Relaxed structures from a DFT study of these cases:
- Ti (P63/mmc)
- pseudomorphic Ti on Pd(110)

They can include metastable forms and reference structures, such as a clean host or a free molecule. Learned potentials proposed many of the starting structures, and made any amorphous part.

Whole layers (Pd11Ti, net moment 4.5 μB), relaxed in r2SCAN+rVV10 with the first 3 atoms held:
12
Lattice="2.7509 0 0 0 3.8904 0 0 0 35.8" pbc="T T F"
Pd 0 0 2
Pd 1.375 1.945 3.376
Pd 0 0 4.751
Pd 1.375 1.945 6.141
Pd 0 0 7.505
Pd 1.375 1.945 8.889
Pd 0 0 10.271
Pd 1.375 1.945 11.655
Pd 0 0 13.042
Pd 1.375 1.945 14.454
Pd 0 0 15.905
Ti 1.375 1.945 16.946

Whole layers (Pd11Ti, net moment 0.8 μB), relaxed in PBEsol with the first 3 atoms held:
12
Lattice="2.7403 0 0 0 3.8754 0 0 0 35.6618" pbc="T T F"
Pd 0 0 1.992
Pd 1.37 1.938 3.362
Pd 0 0 4.733
Pd 1.37 1.938 6.112
Pd 0 0 7.475
Pd 1.37 1.938 8.848
Pd 0 0 10.226
Pd 1.37 1.938 11.602
Pd 0 0 12.979
Pd 1.37 1.938 14.383
Pd 0 0 15.839
Ti 1.37 1.938 16.836

Whole layers (Pd11Ti, net moment 1 μB), relaxed in rev-vdW-DF2 with the first 3 atoms held:
12
Lattice="2.769 0 0 0 3.916 0 0 0 36.0356" pbc="T T F"
Pd 0 0 2.013
Pd 1.385 1.958 3.398
Pd 0 0 4.782
Pd 1.385 1.958 6.177
Pd 0.002 0 7.554
Pd 1.387 1.958 8.942
Pd 0.004 0 10.333
Pd 1.389 1.958 11.725
Pd 0.005 0 13.115
Pd 1.39 1.958 14.535
Pd 0.007 0 16.008
Ti 1.392 1.958 17.002

Whole layers (Pd11Ti, net moment 3.1 μB), relaxed in RPBE with the first 3 atoms held:
12
Lattice="2.8144 0 0 0 3.9801 0 0 0 36.6255" pbc="T T F"
Pd 0 0 2.046
Pd 1.407 1.99 3.453
Pd 0 0 4.86
Pd 1.407 1.99 6.28
Pd 0 0 7.676
Pd 1.407 1.99 9.088
Pd 0 0 10.503
Pd 1.407 1.99 11.918
Pd 0 0 13.333
Pd 1.407 1.99 14.784
Pd 0 0 16.28
Ti 1.407 1.99 17.268

Whole layers (Pd11Ti2), relaxed in PBEsol with the first 3 atoms held:
13
Lattice="2.7403 0 0 0 3.8754 0 0 0 35.6618" pbc="T T F"
Pd 0 0 1.992
Pd 1.37 1.938 3.362
Pd 0 0 4.733
Pd 1.37 1.938 6.112
Pd 0 0 7.473
Pd 1.37 1.938 8.848
Pd 0 0 10.224
Pd 1.37 1.938 11.593
Pd 0 0 12.983
Pd 1.37 1.938 14.371
Pd 0 0 15.806
Ti 1.37 1.938 16.99
Ti 2.74 0 18.519

Whole layers (Pd11Ti2), relaxed in rev-vdW-DF2 with the first 3 atoms held:
13
Lattice="2.769 0 0 0 3.916 0 0 0 36.0356" pbc="T T F"
Pd 0 0 2.013
Pd 1.385 1.958 3.398
Pd 0 0 4.782
Pd 1.384 1.958 6.177
Pd 2.767 0 7.552
Pd 1.382 1.958 8.941
Pd 2.765 0 10.332
Pd 1.38 1.958 11.715
Pd 2.763 0 13.121
Pd 1.377 1.958 14.526
Pd 2.761 0 15.977
Ti 1.376 1.958 17.155
Ti 2.76 0 18.689

Whole layers (Pd11Ti2, net moment 1.8 μB), relaxed in RPBE with the first 3 atoms held:
13
Lattice="2.8144 0 0 0 3.9801 0 0 0 36.6255" pbc="T T F"
Pd 0 0 2.046
Pd 1.407 1.99 3.453
Pd 0 0 4.86
Pd 1.408 1.99 6.28
Pd 0.002 0 7.674
Pd 1.411 1.99 9.087
Pd 0.005 0 10.502
Pd 1.414 1.99 11.908
Pd 0.009 0 13.339
Pd 1.417 1.99 14.772
Pd 0.01 0 16.247
Ti 1.418 1.99 17.424
Ti 0.011 0 18.984

Whole layers (Pd11Ti2, net moment 6.4 μB), relaxed in r2SCAN+rVV10 with the first 3 atoms held:
13
Lattice="2.7509 0 0 0 3.8904 0 0 0 35.8" pbc="T T F"
Pd 0 0 2
Pd 1.375 1.945 3.376
Pd 0 0 4.751
Pd 1.375 1.945 6.141
Pd 0 0 7.505
Pd 1.375 1.945 8.886
Pd 0 0 10.271
Pd 1.375 1.945 11.643
Pd 0 0 13.047
Pd 1.375 1.945 14.438
Pd 0 0 15.934
Ti 1.375 1.945 16.952
Ti 1.375 0 18.743

Whole layers (Pd11Ti2, net moment 5 μB), relaxed in r2SCAN+rVV10 with the first 3 atoms held:
13
Lattice="2.7509 0 0 0 3.8904 0 0 0 35.8" pbc="T T F"
Pd 0 0 2
Pd 1.375 1.945 3.376
Pd 0 0 4.751
Pd 1.375 1.945 6.141
Pd 0 0 7.504
Pd 1.375 1.945 8.891
Pd 0 0 10.265
Pd 1.375 1.945 11.649
Pd 0 0 13.034
Pd 1.375 1.945 14.444
Pd 0 0 15.788
Ti 0 1.945 17.151
Ti 1.375 0 18.587

Whole layers (Pd11Ti2, net moment 0.3 μB), relaxed in r2SCAN+rVV10 with the first 3 atoms held:
13
Lattice="2.7509 0 0 0 3.8904 0 0 0 35.8" pbc="T T F"
Pd 0 0 2
Pd 1.375 1.945 3.376
Pd 0 0 4.751
Pd 1.375 1.945 6.141
Pd 0 0 7.504
Pd 1.375 1.945 8.89
Pd 0 0 10.266
Pd 1.375 1.945 11.65
Pd 0 0 13.029
Pd 1.375 1.945 14.452
Pd 0 0 15.782
Ti 0 1.945 17.141
Ti 0 0 18.979

Whole layers (Pd11Ti2, net moment 5.5 μB), relaxed in r2SCAN+rVV10 with the first 3 atoms held:
13
Lattice="2.7509 0 0 0 3.8904 0 0 0 35.8" pbc="T T F"
Pd 0 0 2
Pd 1.375 1.945 3.376
Pd 0 0 4.751
Pd 1.374 1.945 6.141
Pd 2.748 0 7.504
Pd 1.371 1.945 8.887
Pd 2.746 3.89 10.269
Pd 1.369 1.944 11.646
Pd 2.743 3.889 13.045
Pd 1.366 1.944 14.441
Pd 2.741 3.889 15.894
Ti 1.364 1.944 17.031
Ti 2.74 3.889 18.707

Whole layers (Pd11Ti3), relaxed in PBEsol with the first 3 atoms held:
14
Lattice="2.7403 0 0 0 3.8754 0 0 0 35.6618" pbc="T T F"
Pd 0 0 1.992
Pd 1.37 1.938 3.362
Pd 0 0 4.733
Pd 1.37 1.938 6.112
Pd 2.74 0 7.474
Pd 1.369 1.938 8.849
Pd 2.739 0 10.225
Pd 1.369 1.938 11.596
Pd 2.739 0 12.985
Pd 1.369 1.938 14.374
Pd 2.739 0 15.816
Ti 1.369 1.938 16.973
Ti 2.739 0 18.61
Ti 1.368 1.938 19.83

Whole layers (Pd11Ti3), relaxed in rev-vdW-DF2 with the first 3 atoms held:
14
Lattice="2.769 0 0 0 3.916 0 0 0 36.0356" pbc="T T F"
Pd 0 0 2.013
Pd 1.385 1.958 3.398
Pd 0 0 4.782
Pd 1.384 1.958 6.177
Pd 0 0 7.552
Pd 1.385 1.958 8.941
Pd 0 0 10.331
Pd 1.385 1.958 11.717
Pd 0 0 13.121
Pd 1.385 1.958 14.526
Pd 0 0 15.987
Ti 1.385 1.958 17.135
Ti 0 0 18.774
Ti 1.385 1.958 19.984

Whole layers (Pd11Ti3, net moment 2.3 μB), relaxed in RPBE with the first 3 atoms held:
14
Lattice="2.8144 0 0 0 3.9801 0 0 0 36.6255" pbc="T T F"
Pd 0 0 2.046
Pd 1.407 1.99 3.453
Pd 0 0 4.86
Pd 1.407 1.99 6.28
Pd 2.813 0 7.675
Pd 1.406 1.99 9.088
Pd 2.812 0 10.502
Pd 1.405 1.99 11.91
Pd 2.811 0 13.339
Pd 1.403 1.99 14.772
Pd 2.81 0 16.255
Ti 1.402 1.99 17.413
Ti 2.809 0 19.067
Ti 1.402 1.99 20.297

Whole layers (Pd11Ti3, net moment 7.9 μB), relaxed in r2SCAN+rVV10 with the first 3 atoms held:
14
Lattice="2.7509 0 0 0 3.8904 0 0 0 35.8" pbc="T T F"
Pd 0 0 2
Pd 1.375 1.945 3.376
Pd 0 0 4.751
Pd 1.375 1.945 6.141
Pd 0 0 7.505
Pd 1.375 1.945 8.887
Pd 0 0 10.271
Pd 1.375 1.945 11.645
Pd 0 0 13.046
Pd 1.375 1.945 14.437
Pd 0 0 15.94
Ti 1.375 1.945 16.925
Ti 1.375 0 18.708
Ti 1.375 1.945 20.469

Whole layers (Pd11Ti3, net moment 4 μB), relaxed in r2SCAN+rVV10 with the first 3 atoms held:
14
Lattice="2.7509 0 0 0 3.8904 0 0 0 35.8" pbc="T T F"
Pd 0 0 2
Pd 1.375 1.945 3.376
Pd 0 0 4.751
Pd 1.376 1.945 6.141
Pd 0 0 7.504
Pd 1.376 1.945 8.888
Pd 0.001 0 10.269
Pd 1.376 1.945 11.647
Pd 0.001 0 13.045
Pd 1.376 1.945 14.441
Pd 0.001 0 15.892
Ti 1.377 1.945 17.051
Ti 0.001 0 18.69
Ti 1.377 1.945 19.959

Whole layers (Pd11Ti3, net moment 5.6 μB), relaxed in r2SCAN+rVV10 with the first 3 atoms held:
14
Lattice="2.7509 0 0 0 3.8904 0 0 0 35.8" pbc="T T F"
Pd 0 0 2
Pd 1.375 1.945 3.376
Pd 0 0 4.751
Pd 1.375 1.945 6.141
Pd 0 0 7.503
Pd 1.375 1.945 8.891
Pd 0 0 10.266
Pd 1.375 1.945 11.649
Pd 0 0 13.035
Pd 1.375 1.945 14.445
Pd 0 0 15.771
Ti 0 1.945 17.178
Ti 1.375 0 18.423
Ti 1.375 1.945 20.085

Whole layers (Pd11Ti3, net moment 3.5 μB), relaxed in r2SCAN+rVV10 with the first 3 atoms held:
14
Lattice="2.7509 0 0 0 3.8904 0 0 0 35.8" pbc="T T F"
Pd 0 0 2
Pd 1.375 1.945 3.376
Pd 0 0 4.751
Pd 1.375 1.945 6.141
Pd 0 0 7.504
Pd 1.375 1.945 8.892
Pd 0 0 10.265
Pd 1.375 1.945 11.653
Pd 0 0 13.034
Pd 1.375 1.945 14.454
Pd 0 0 15.791
Ti 0 1.945 17.153
Ti 0 0 18.824
Ti 1.375 1.945 19.973

Whole layers (Pd11Ti3, net moment 7.4 μB), relaxed in r2SCAN+rVV10 with the first 3 atoms held:
14
Lattice="2.7509 0 0 0 3.8904 0 0 0 35.8" pbc="T T F"
Pd 0 0 2
Pd 1.375 1.945 3.376
Pd 0 0 4.751
Pd 1.375 1.945 6.141
Pd 0 0 7.503
Pd 1.375 1.945 8.891
Pd 0 0 10.265
Pd 1.375 1.945 11.651
Pd 0 0 13.031
Pd 1.375 1.945 14.453
Pd 0 0 15.785
Ti 0 1.945 17.136
Ti 0 0 18.872
Ti 0 1.945 20.605

Whole layers (Pd11Ti, net moment 3.2 μB), relaxed in r2SCAN+rVV10 with the first 3 atoms held:
12
Lattice="2.7509 0 0 0 3.8904 0 0 0 35.8" pbc="T T F"
Pd 0 0 2
Pd 1.375 1.945 3.376
Pd 0 0 4.751
Pd 1.375 1.945 6.141
Pd 0 0 7.506
Pd 1.375 1.945 8.897
Pd 0 0 10.274
Pd 1.375 1.945 11.655
Pd 0 0 13.072
Pd 1.375 1.945 14.44
Ti 0 0 15.666
Pd 1.375 1.945 17.119

Whole layers (Pd11Ti), relaxed in PBEsol with the first 3 atoms held:
12
Lattice="2.7403 0 0 0 3.8754 0 0 0 35.6618" pbc="T T F"
Pd 0 0 1.992
Pd 1.37 1.938 3.362
Pd 0 0 4.733
Pd 1.37 1.938 6.113
Pd 0 0 7.475
Pd 1.37 1.938 8.857
Pd 0 0 10.228
Pd 1.37 1.938 11.6
Pd 0 0 13.007
Pd 1.37 1.938 14.372
Ti 0 0 15.603
Pd 1.37 1.938 17.034

Whole layers (Pd11Ti), relaxed in rev-vdW-DF2 with the first 3 atoms held:
12
Lattice="2.769 0 0 0 3.916 0 0 0 36.0356" pbc="T T F"
Pd 0 0 2.013
Pd 1.385 1.958 3.398
Pd 0 0 4.782
Pd 1.385 1.958 6.178
Pd 0 0 7.554
Pd 1.385 1.958 8.951
Pd 0 0 10.337
Pd 1.385 1.958 11.724
Pd 0 0 13.147
Pd 1.385 1.958 14.523
Ti 0 0 15.751
Pd 1.385 1.958 17.206

Whole layers (Pd11Ti, net moment 2.1 μB), relaxed in RPBE with the first 3 atoms held:
12
Lattice="2.8144 0 0 0 3.9801 0 0 0 36.6255" pbc="T T F"
Pd 0 0 2.046
Pd 1.407 1.99 3.453
Pd 0 0 4.86
Pd 1.407 1.99 6.28
Pd 0 0 7.678
Pd 1.407 1.99 9.099
Pd 0 0 10.509
Pd 1.407 1.99 11.92
Pd 0 0 13.374
Pd 1.407 1.99 14.767
Ti 0 0 15.988
Pd 1.407 1.99 17.483
